MnFeCu2Te4 (P-42m)

MnFeCu2Te4 was built from MnCu3Te4 (P-43m; itself a constructed crystal) by replacing 33.3% of the Cu by Fe in an ordered pattern.

VASP relaxed the cell in PBEsol, with PBE PAW potentials (Mn_pv, Fe, Cu, Te), a 500 eV cutoff, Gaussian smearing of 0.1 eV. That geometry also served for the hybrid HSE06 (VASP).

Computing times, on virtual CPUs of a shared Intel Xeon server
Method | k-points | One run
PBEsol (VASP) | 6×6×6 | not given
r2SCAN (GPAW) | 6×6×6 | 3.9 min on 8 CPUs
HSE06 (VASP) | 6×6×6 | not given
PBEsol+DMFT (w2dynamics) | 6×6×6 | not given
One run is the wall time to compute the 8-atom cell from scratch, at fixed geometry with those k-points, plus any analysis of its bands, orbitals and charges, which differs between methods. HSE06 (VASP) takes its exact exchange from every second k-point along each axis. DMFT's k-points and times are for primitive cells, which can have fewer atoms, and one run covers its bands and all the iterations of its loop.

The formation energy's elemental references include antiferromagnetic fcc Mn. The anisotropy is the energy with the spins across an axis, as a mean over such directions, less that with them along it. Here that axis is the crystal's main axis of symmetry. It is the spin-orbit part alone, with no dipolar or shape energy, for a perfectly ordered crystal at 0 K, from the magnetic force theorem on a finer k-mesh than the one listed (in the first method, 12×11×11). In tests on 17 metals, PBEsol gave the measured sign for 16, but came within a factor of two for only 10. A semiconductor whose gap it closes can get the wrong sign, as MnTe did. HSE06 tends to make a metal's bands too wide and its moments too large, so a GGA is often nearer to measurement. Bulk MnFeCu2Te4 was computed with parallel spins. At its relaxed geometry under PBEsol, one antiparallel start ends about 165 meV per magnetic atom lower, so the moment, gap and stability given are not the ground state's.

Property | PBEsol | HSE06
Formation energy (eV/atom) | −0.007 | n/a
Spin moment per atom (μB) | 0.64 | 0.87
Volume per atom (Å³) | 22.67 | n/a
Magnetocrystalline anisotropy (positive for an easy axis), in meV/atom | 0.385 | n/a

It has no band gap in PBEsol, and the states at the Fermi level are mainly Fe d and Mn d. It has none in HSE06 either. The machine-learned potential MACE-MPA-0 disagrees on the volume per atom, giving 26.37 Å³. Dynamical mean-field theory (PBEsol+DMFT in w2dynamics; U = 6.6 eV and J = 0.82 eV on Fe d; U = 6 eV and J = 0.76 eV on Mn d; a static U of 2 eV on Te p) describes the paramagnet at 600 K. Such results depend on U and J, and some true Mott insulators stay metals. The paramagnet is a bad metal, in which d electrons of Mn and Fe scatter too strongly to form quasiparticles, so it has no mass enhancement. It has unscreened d moments of up to 3.3 μB.

At 0 K, the machine-learned potential MACE-MPA-0 finds no imaginary vibration in a supercell of 64 atoms.

data_MnFeCu2Te4
_symmetry_space_group_name_H-M 'P-42m'
_symmetry_Int_Tables_number 111
_cell_length_a 5.748
_cell_length_b 5.748
_cell_length_c 5.49
_cell_angle_alpha 90
_cell_angle_beta 90
_cell_angle_gamma 90
loop_
_atom_site_label
_atom_site_fract_x
_atom_site_fract_y
_atom_site_fract_z
Mn1 0.5 0.5 0.5
Fe1 0.5 0.5 0
Cu1 0 0.5 0.5
Te1 0.2355 0.7645 0.222